Relaxed structures: amorphous Ge29Ga14Te57

A learned potential made each cell by melting and quenching, and DFT then relaxed it at 0 K.

A cell of the glass, with its volume free (14 Ga, 29 Ge and 57 Te atoms), relaxed in r2SCAN+rVV10:
100
Lattice="14.8016 0 0 0 14.8016 0 0 0 14.8016" pbc="T T T"
Ga 1.897 1.048 0.367
Te 0.641 9.897 0.572
Te 4.459 7.674 0.726
Ge 13.036 8.803 0.665
Ge 4.709 13.446 0.811
Ga 1.711 7.444 0.914
Te 0.191 2.812 1.217
Te 13.911 13.572 1.341
Ga 10.599 5.553 1.385
Ge 5.93 4.262 1.534
Te 7.017 1.699 1.645
Te 11.246 10.426 1.677
Ge 12.909 1.271 1.84
Te 7.404 10.518 1.788
Te 13.039 6.426 1.919
Te 8.841 7.37 2.032
Te 2.859 14.448 2.352
Ge 5.638 12.123 2.68
Te 10.334 3.37 2.912
Te 3.686 3.723 3.069
Ge 7.031 5.872 3.077
Ga 3.845 8.458 3.186
Ga 12.555 12.162 3.159
Te 1.613 7.131 3.478
Ge 5.012 1.262 3.603
Te 3.465 11.009 3.554
Te 10.906 13.962 4.174
Ge 13.164 1.226 4.427
Ge 8.474 4.478 4.435
Ge 5.575 7.371 4.509
Te 6.927 13.581 4.459
Te 14.348 10.95 4.708
Te 14.567 3.799 4.841
Ge 12.206 5.4 4.794
Te 0.67 0.238 5.198
Te 6.989 2.614 5.568
Ga 4.672 3.858 5.563
Te 6.832 9.317 5.67
Te 10.331 10.323 6.073
Te 9.199 6.285 6.16
Te 13.704 7.259 6.179
Ga 0.001 12.905 6.428
Te 4.847 13.33 6.417
Te 4.206 6.272 6.509
Ga 12.827 9.714 6.49
Ga 10.506 12.906 6.575
Ge 12.384 1.358 6.83
Te 3.414 1.988 7.018
Te 2.561 9.599 7.045
Ge 11.114 4.763 7.171
Ge 6.994 11.829 7.296
Te 10.068 2.345 7.566
Te 14.109 3.433 7.587
Ge 5.801 0.685 7.989
Te 1.987 12.139 8.018
Te 12.653 13.675 7.983
Ge 7.167 8.653 8.208
Te 8.592 13.854 8.163
Ge 9.748 8.565 8.286
Ge 5.843 6.597 8.664
Ge 13.433 7.092 8.811
Ge 1.604 2.618 8.914
Te 13.569 9.774 9.062
Te 7.275 4.541 9.19
Ga 1.416 8.863 9.264
Te 0.866 0.113 9.522
Te 5.831 10.62 9.514
Te 11.239 5.957 9.597
Te 0.954 6.294 9.682
Te 10.152 10.14 10.366
Te 5.013 14.167 10.418
Ge 10.531 13.226 10.592
Te 4.307 6.693 10.742
Te 12.371 2.511 10.84
Ga 2.778 0.422 11.34
Ge 5.502 4.293 11.304
Ga 7.784 10.68 11.294
Te 8.231 2.2 11.467
Te 2.573 3.028 11.457
Te 1.973 10.059 11.481
Ge 10.555 0.794 11.661
Ge 14.227 0.586 11.944
Te 12.945 12.927 12.066
Ga 6.822 0.105 12.257
Te 8.525 12.898 12.63
Ga 0.418 8.574 12.925
Te 7.513 8.698 12.938
Te 12.559 8.653 12.919
Te 1.718 13.937 13.349
Ge 12.672 3.38 13.487
Te 10.463 5.088 13.537
Te 1.1 6.12 13.607
Te 4.134 11.607 13.85
Te 6.729 5.232 13.939
Ge 8.526 3.246 14.038
Te 3.831 2.555 14.22
Te 11.094 1.18 14.308
Ge 5.643 0.613 14.415
Ge 11.721 13.168 14.503
Ge 5.86 9.751 14.621

A cell of the glass, with its volume free (14 Ga, 29 Ge and 57 Te atoms), relaxed in r2SCAN+rVV10:
100
Lattice="14.7166 0 0 0 14.7166 0 0 0 14.7166" pbc="T T T"
Ge 1.979 3.842 0.261
Te 5.965 12.905 0.461
Ge 11.77 11.154 0.581
Te 9.638 12.786 0.902
Ga 13.459 0.465 1.046
Te 4.366 1.821 1.175
Te 11.89 2.553 1.189
Ge 1.011 11.094 1.152
Te 3.881 6.151 1.412
Ga 6.638 0.523 1.52
Ge 0.157 6.939 1.494
Te 3.406 9.778 1.485
Te 10.16 8.804 1.555
Ge 7.889 10.229 1.773
Ga 6.342 7.016 1.915
Te 8.065 5.051 2.293
Ga 4.374 12.115 2.404
Te 12.447 6.3 2.543
Te 2.195 13.507 2.687
Te 1.221 3.554 2.909
Ge 12.661 11.638 2.934
Ga 13.284 3.782 3.069
Te 13.247 14.161 3.446
Ge 10.154 0.184 3.459
Ge 2.375 6.058 3.645
Te 0.056 10.175 3.66
Ge 9.55 7.424 3.811
Te 7.465 1.222 3.853
Te 6.968 8.55 4.057
Ga 13.275 8.002 4.431
Te 4.602 4.845 4.841
Te 5.541 11.937 4.752
Te 9.304 12.623 4.827
Te 3.294 8.832 5.088
Ge 11.686 11.545 5.189
Ge 2.711 12.987 5.358
Ga 5.933 14.453 5.397
Ge 10.725 1.574 5.599
Te 12.656 3.317 5.576
Te 11.201 8.982 5.724
Te 3.613 0.801 5.799
Te 14.571 6.382 6.044
Ge 5.276 7.257 6.06
Te 9.033 3.449 6.448
Te 0.172 14.103 6.375
Ge 1.623 8.032 6.922
Te 1.374 3.097 7.192
Ga 3.627 4.455 7.195
Ge 12.885 12.517 7.31
Ga 9.213 13.348 7.399
Te 11.313 0.128 7.821
Te 0.507 10.183 7.924
Te 3.776 11.72 8.042
Te 6.874 14.414 7.954
Ge 7.522 2.32 8.234
Te 9.87 11.058 8.506
Te 3.192 6.711 8.575
Te 6.824 8.464 8.724
Ge 2.936 1.493 8.795
Te 5.304 3.475 8.978
Te 10.259 6.659 8.991
Ge 13.009 9.369 9.246
Te 0.649 14.387 9.16
Ge 0.646 4.488 9.449
Te 12.821 3.397 9.546
Ge 4.741 9.918 9.77
Ge 2.995 13.254 10.091
Ga 8.095 10.106 10.301
Te 14.31 7.239 10.439
Te 8.679 2.661 10.535
Ge 2.412 9.231 10.573
Ga 8.781 5.308 10.693
Ge 11.992 5.774 10.748
Te 13.501 11.401 10.946
Ga 10.953 11.6 10.925
Te 6.442 6.513 11.003
Te 2.106 3.099 11.215
Te 6.204 11.69 11.184
Te 9.578 13.745 11.558
Ge 0.399 1.051 11.893
Te 4.64 0.558 11.956
Te 2.151 11.53 11.999
Te 12.767 2.344 12.142
Te 9.792 9.569 12.262
Te 3.177 7.595 12.648
Te 10.296 5.239 12.94
Ga 0.586 7.328 12.934
Ge 8.389 11.826 13.242
Te 5.74 4.913 13.386
Ga 5.64 2.28 13.564
Ge 4.456 9.886 13.662
Ge 10.874 14.672 13.788
Te 13.203 13.242 13.969
Te 14.427 5.169 14.163
Ge 3.535 14.375 14.345
Te 8.148 1.688 14.354
Ge 8.184 4.446 14.458
Te 6.825 8.575 14.486
Te 0.992 1.304 14.55
Te 14.133 9.004 14.579

A cell of the glass, with its volume free (14 Ga, 29 Ge and 57 Te atoms), relaxed in r2SCAN+rVV10:
100
Lattice="14.725 0 0 0 14.725 0 0 0 14.725" pbc="T T T"
Ga 2.764 13.97 0.307
Ge 9.753 2.402 0.773
Ge 13.04 13.538 0.79
Te 3.918 1.657 0.921
Te 4.199 11.922 0.909
Te 13.421 10.789 1.212
Ga 1.263 1.884 1.373
Te 9.467 4.85 1.624
Ge 6.317 13.201 1.635
Te 0.736 14.094 2.07
Te 9.418 0.35 2.418
Te 4.367 8.659 2.377
Ge 1.173 10.48 2.438
Ge 12.586 8.428 2.478
Te 9.628 11.108 2.467
Te 0.576 7.803 2.575
Te 8.788 8.145 2.882
Ge 11.969 14.481 2.943
Te 5.452 0.537 2.999
Te 0.143 3.529 3.112
Ge 7.271 11.75 3.479
Te 3.522 4.949 3.647
Ge 6.528 9.3 3.694
Ga 12.869 1.867 3.915
Te 10.812 3.411 4.334
Ga 3.762 7.354 4.521
Ge 8.036 6.267 4.9
Ga 10.627 11.042 4.949
Te 12.599 9.322 5.035
Te 7.227 3.498 5.169
Ge 9.456 1.016 5.285
Te 0.804 10.738 5.264
Te 3.51 11.794 5.281
Te 11.4 13.566 5.407
Te 7.075 13.438 5.465
Ge 1.095 3.068 5.605
Ga 4.672 3.772 5.584
Ge 1.721 8.232 5.765
Te 3.248 1.47 5.868
Te 6.02 7.929 5.934
Te 13.733 1.713 6.459
Te 14.445 6.72 6.509
Te 8.996 9.93 6.621
Te 10.016 6.326 6.696
Ge 11.637 4.069 7.009
Ge 1.628 5.015 7.085
Te 0.459 13.958 7.504
Ga 7.658 11.889 7.579
Ga 7.747 2.831 7.727
Ga 3.656 11.159 7.76
Te 10.164 1.956 8.022
Te 3.234 8.504 7.965
Te 4.403 4.832 8.093
Te 6.079 0.772 8.415
Ga 3.839 2.214 8.435
Te 12.553 11.196 8.391
Ge 12.672 13.931 8.543
Ge 0.513 4.322 9.231
Te 5.749 11.338 9.199
Te 7.098 4.691 9.347
Ge 0.058 9.911 9.35
Te 1.711 12.091 9.3
Te 9.288 12.997 9.404
Ge 9.675 6.257 9.634
Te 12.79 3.959 9.809
Te 1.685 1.966 9.919
Te 12.159 7.711 10.098
Ga 2.703 8.003 10.464
Te 8.157 8.399 10.489
Ga 7.484 14.501 10.569
Ge 11.597 10.253 10.707
Te 0.905 6.196 11.119
Te 13.22 0.025 11.192
Te 4.992 6.699 11.26
Te 9 1.783 11.498
Ge 9.253 10.945 11.571
Te 13.968 10.409 11.973
Te 2.894 10.054 12.078
Te 10.352 4.912 12.249
Ge 3.054 4.929 12.316
Te 5.948 13.368 12.307
Ge 2.944 1.899 12.409
Te 2.112 13.881 12.533
Ga 11.06 0.463 12.618
Ga 11.831 7.075 12.68
Ge 14.252 13.002 13.017
Ge 8.21 7.846 13.101
Ge 4.4 8.276 13.252
Te 0.822 2.939 13.741
Te 6.323 3.878 13.714
Te 9.975 13.077 13.741
Ge 7.936 1.827 13.913
Ge 8.435 5.462 13.94
Te 10.425 8.992 13.854
Te 6.511 9.481 14.199
Ge 7.492 14.078 14.247
Te 13.518 6.181 14.406
Te 12.119 2.026 14.509
Ge 0.703 8.035 14.542
Te 3.071 6.382 14.636

A cell of the glass, with its volume free (14 Ga, 29 Ge and 57 Te atoms), relaxed in r2SCAN+rVV10:
100
Lattice="14.736 0 0 0 14.736 0 0 0 14.736" pbc="T T T"
Te 0.986 9.063 0.624
Te 0.81 12.704 0.635
Te 4.164 0.446 0.664
Te 14.511 1.967 0.789
Ge 13.179 10.132 0.803
Te 11.403 3.865 0.985
Ga 1.428 4.005 1.033
Ge 9.613 8.952 0.987
Te 11.946 7.796 1.186
Ga 9.148 2.6 1.637
Te 8.136 6.802 1.634
Ge 3.41 12.669 1.642
Ga 8.542 12.9 1.893
Te 10.22 0.243 2.39
Te 5.75 10.096 2.784
Te 9.855 10.797 2.854
Ge 10.572 5.492 3.268
Ge 13.752 10.734 3.262
Te 4.667 6.147 3.417
Te 1.963 3.781 3.604
Ge 6.641 7.813 3.597
Te 6.631 13.722 3.625
Te 13.327 13.367 3.655
Ge 0.478 1.513 3.811
Te 8.261 3.832 3.818
Te 0.064 7.198 3.883
Te 1.698 10.633 3.871
Te 2.648 14.545 3.872
Te 12.322 3.673 4.579
Ge 8.925 14.6 4.7
Ge 0.859 12.949 4.802
Ge 6.883 11.29 4.978
Ge 2.169 8.217 5.342
Ge 0.009 4.747 5.502
Te 12.498 10.142 5.521
Te 4.837 2.38 5.658
Ga 4.965 5.032 5.736
Te 10.457 7.123 5.732
Ge 7.846 7.608 5.878
Te 8.997 2.061 6.198
Ge 13.48 7.673 6.201
Te 10.141 12.905 6.192
Te 4.499 10.917 6.41
Te 0.545 2.059 6.718
Ge 10.788 4.534 6.71
Te 2.805 5.658 7.154
Ge 3.649 13.479 7.22
Te 6.947 5.638 7.302
Ga 2.832 2.963 7.396
Te 0.619 13.143 7.353
Ga 14.16 10.845 7.497
Te 6.481 14.133 7.477
Te 8.229 9.538 7.62
Ge 6.559 2.123 7.763
Te 0.831 8.686 7.791
Ge 9.739 14.72 8.189
Te 12.916 4.759 8.409
Ge 5.945 10.375 8.622
Te 12.345 0.554 8.773
Ge 12.065 7.343 8.949
Te 12.065 10.9 9.083
Ge 4.412 5.675 9.493
Te 4.031 2.634 9.721
Te 3.4 12.744 9.738
Ge 6.018 12.848 9.741
Te 9.618 6.79 9.918
Te 4.236 8.728 9.885
Ga 11.726 2.89 9.973
Te 9.047 2.82 10.153
Te 9.311 12.806 10.243
Ge 11.974 13.295 10.736
Te 2.035 6.278 10.764
Te 0.613 10.972 11.161
Ga 12.982 10.051 11.445
Ge 2.005 3.033 11.525
Te 6.3 0.187 11.559
Te 13.138 7.426 11.564
Te 7.582 9.83 11.69
Ga 5.778 7.987 11.944
Te 1.876 0.273 12.035
Te 6.674 5.534 11.986
Te 13.045 3.453 12.182
Ge 10.642 6.935 12.28
Ga 8.529 13.859 12.612
Ge 9.422 2.699 12.705
Ga 4.22 14.055 12.977
Te 11.192 11.136 13.08
Ga 2.723 6.219 13.223
Ge 9.558 9.084 13.209
Te 10.669 0.474 13.306
Ge 10.938 4.564 13.261
Ga 1.661 11.016 13.475
Te 4.221 11.478 13.549
Te 3.445 3.743 13.909
Te 4.441 7.905 14.257
Te 7.412 2.597 14.389
Te 7.595 12.205 14.388
Ga 1.621 0.437 14.613
Ge 5.924 5.406 14.574
Te 0.442 6.271 14.618

A cell of the glass, with its volume free (14 Ga, 29 Ge and 57 Te atoms), relaxed in r2SCAN+rVV10:
100
Lattice="14.7333 0 0 0 14.7333 0 0 0 14.7333" pbc="T T T"
Ge 2.274 14.636 0.009
Te 8.983 0.012 0.281
Te 4.664 13.483 0.325
Ge 1.119 6.323 0.473
Te 7.846 10.736 1.114
Te 0.616 8.843 1.167
Ge 8.459 3.127 1.291
Te 14.084 4.786 1.548
Te 3.544 5.776 1.467
Te 12.27 11.265 1.608
Ge 10.95 1.008 1.691
Ge 5.301 1.077 1.819
Te 2.57 1.521 2.098
Ge 12.719 8.6 2.268
Te 4.853 9.985 2.543
Te 6.593 4.594 2.736
Ga 3.987 12.408 2.794
Te 10.745 3.365 2.876
Te 14.068 0.886 3.201
Ge 2.882 8.17 3.395
Te 8.158 8.133 3.666
Te 11.639 14.253 3.806
Te 1.657 12.285 4.096
Te 11.451 6.239 4.304
Te 0.878 6.043 4.532
Te 8.779 12.181 4.576
Te 5.134 13.977 4.601
Ge 1.315 9.679 4.816
Te 13.44 9.62 4.873
Ge 7.969 4.54 4.957
Ge 6.248 9.482 5.055
Te 8.104 1.799 5.211
Te 4.578 7.239 5.332
Ge 9.701 9.72 5.31
Ge 10.869 1.795 5.436
Ge 2.785 0.308 5.553
Ge 0.23 0.628 5.619
Te 3.662 2.873 5.59
Ga 13.504 7.089 5.7
Ge 9.351 6.616 5.868
Ge 3.661 11.607 6.104
Ga 1.45 4.249 6.306
Te 13.81 13.241 6.539
Ga 9.258 12.503 7.119
Te 14.392 2.587 7.2
Te 6.531 5.133 7.335
Te 1.805 9.787 7.444
Te 7.916 9.166 7.465
Te 10.534 4.451 7.69
Ga 3.424 7.728 7.656
Te 10.295 0.093 7.827
Te 3.089 13.677 7.842
Ge 7.976 1.344 7.853
Ga 4.346 3.786 8.029
Te 11.222 10.976 8.027
Te 6.766 11.8 7.994
Ge 10.887 8.152 8.065
Te 13.523 7.29 8.261
Te 2.292 5.428 8.532
Ge 8.277 3.654 8.65
Ga 0.566 13.41 8.716
Ge 6.147 14.68 8.842
Te 5.005 8.193 9.674
Ge 12.222 12.974 9.71
Te 4.436 1.867 9.799
Ge 11.88 5.324 10.019
Te 14.476 11.342 10.145
Te 14.334 0.444 10.394
Te 10.626 7.623 10.708
Ga 6.35 11.923 10.708
Ge 7.756 7.235 10.969
Te 3.751 12.024 11.032
Te 10.843 1.639 11.058
Te 7.648 4.188 11.114
Te 7.445 14.327 11.187
Ga 3.375 9.414 11.29
Te 0.871 8.449 11.525
Te 8.055 10.181 11.644
Ge 10.264 4.098 11.662
Te 14.122 4.475 11.946
Te 3.586 5.149 12.118
Ga 14.214 13.14 12.12
Ge 4.94 0.639 12.433
Te 11.518 12.477 12.38
Te 2.089 1.402 12.654
Ge 1.23 6.176 12.723
Ga 10.845 0.197 13.164
Te 7.357 6.807 13.819
Te 4.168 9.276 13.809
Ga 6.836 9.446 13.824
Ga 4.715 6.692 13.962
Ge 13.486 10.052 14.126
Te 5.752 2.606 14.166
Ga 12.899 3.794 14.213
Te 11.358 8.319 14.199
Ge 3.134 3.399 14.342
Te 10.322 4.535 14.258
Te 0.743 12.57 14.342
Te 12.938 1.087 14.615
Ge 10.26 10.713 14.628

A cell of the glass, with its volume free (14 Ga, 29 Ge and 57 Te atoms), relaxed in r2SCAN+rVV10:
100
Lattice="14.705 0 0 0 14.705 0 0 0 14.705" pbc="T T T"
Te 6.622 1.392 0.08
Te 10.303 4.332 0.104
Ge 9.386 1.607 0.425
Te 11.281 13.942 0.595
Ga 0.525 8.747 0.775
Te 3.047 3.354 0.864
Ge 6.645 13.601 0.931
Ge 0.941 5.243 1.112
Te 5.705 9.656 1.055
Te 13.073 7.232 1.157
Te 4.188 13.13 1.616
Ga 1.255 1.617 1.844
Te 13.451 2.487 1.905
Ge 9.509 11.105 2.126
Ge 6.921 5.756 2.412
Ga 9.163 4.663 2.452
Te 2.308 8.658 2.787
Ge 6.819 8.196 2.893
Te 9.392 8.665 3.113
Te 8.781 2.096 3.213
Te 0.6 12.54 3.241
Te 7.561 12.787 3.247
Te 11.663 11.646 3.611
Ge 10.608 14.182 3.684
Te 5.142 4.527 3.842
Te 2.574 1.446 4.035
Te 11.26 5.323 3.992
Ge 5.593 0.122 4.158
Ge 1.011 6.534 4.164
Te 12.771 1.04 4.386
Ga 0.813 10.215 4.373
Te 13.626 8.347 4.618
Ga 10.847 2.815 4.758
Ga 1.955 13.833 4.995
Te 5.709 8.772 5.155
Ge 10.619 10.079 5.628
Te 4.367 12.795 5.55
Ga 4.961 6.353 5.699
Te 14.187 4.215 5.994
Ga 9.46 13.976 6.003
Te 7.314 0.952 6.248
Ge 9.78 5.977 6.28
Te 8.494 11.586 6.295
Te 2.502 6.772 6.665
Te 1.835 10.276 6.815
Te 0.48 14.47 7.102
Te 10.089 3.427 7.22
Te 3.254 2.563 7.308
Ge 14.067 8.561 7.429
Ge 1.468 4.51 7.576
Te 6.523 5.291 7.602
Te 11.306 14.674 7.737
Te 12.582 10.825 7.78
Ga 0.204 11.997 7.906
Ge 12.732 2.978 8.002
Te 11.543 7.152 8.062
Ge 4.347 13.429 8.137
Ge 6.503 14.646 8.536
Ga 4.898 3.715 8.951
Te 4.818 10.9 9.018
Ge 2.296 0.103 9.11
Te 8.274 8.866 9.161
Te 12.597 5.164 9.703
Ge 6.825 6.702 9.936
Te 8.143 13.051 9.902
Ge 0.764 4.794 10.038
Te 6.519 2.009 10.11
Ga 10.436 14.466 10.19
Te 0.02 2.321 10.516
Te 0.377 8.876 10.541
Te 1.028 12.557 10.467
Te 3.577 4.824 10.942
Te 8.645 4.988 10.875
Ge 6.816 10.371 10.909
Ge 10.148 8.082 11.013
Ge 2.75 2.131 11.121
Ge 3.445 11.806 11.067
Te 11.079 10.64 11.454
Te 12.581 13.704 11.478
Te 4.985 8.26 11.626
Ge 0.384 6.622 11.93
Te 9.818 1.629 12.019
Te 4.405 14.063 12.106
Ge 7.451 14.682 12.231
Ga 13.335 9.681 12.396
Te 12.672 7.12 13.108
Te 3.419 10.264 13.13
Ge 12.223 0.963 13.246
Ge 1.739 2.455 13.444
Ga 8.534 5.61 13.379
Te 8.988 8.229 13.554
Te 7.683 12.204 13.639
Te 14.226 3.871 13.937
Ga 6.368 8.022 13.884
Te 2.032 7.039 13.992
Ge 2.841 12.953 14.058
Te 0.831 0.094 14.361
Ge 10.263 11.571 14.366
Te 14.299 10.952 14.453
Te 6.109 5.435 14.581
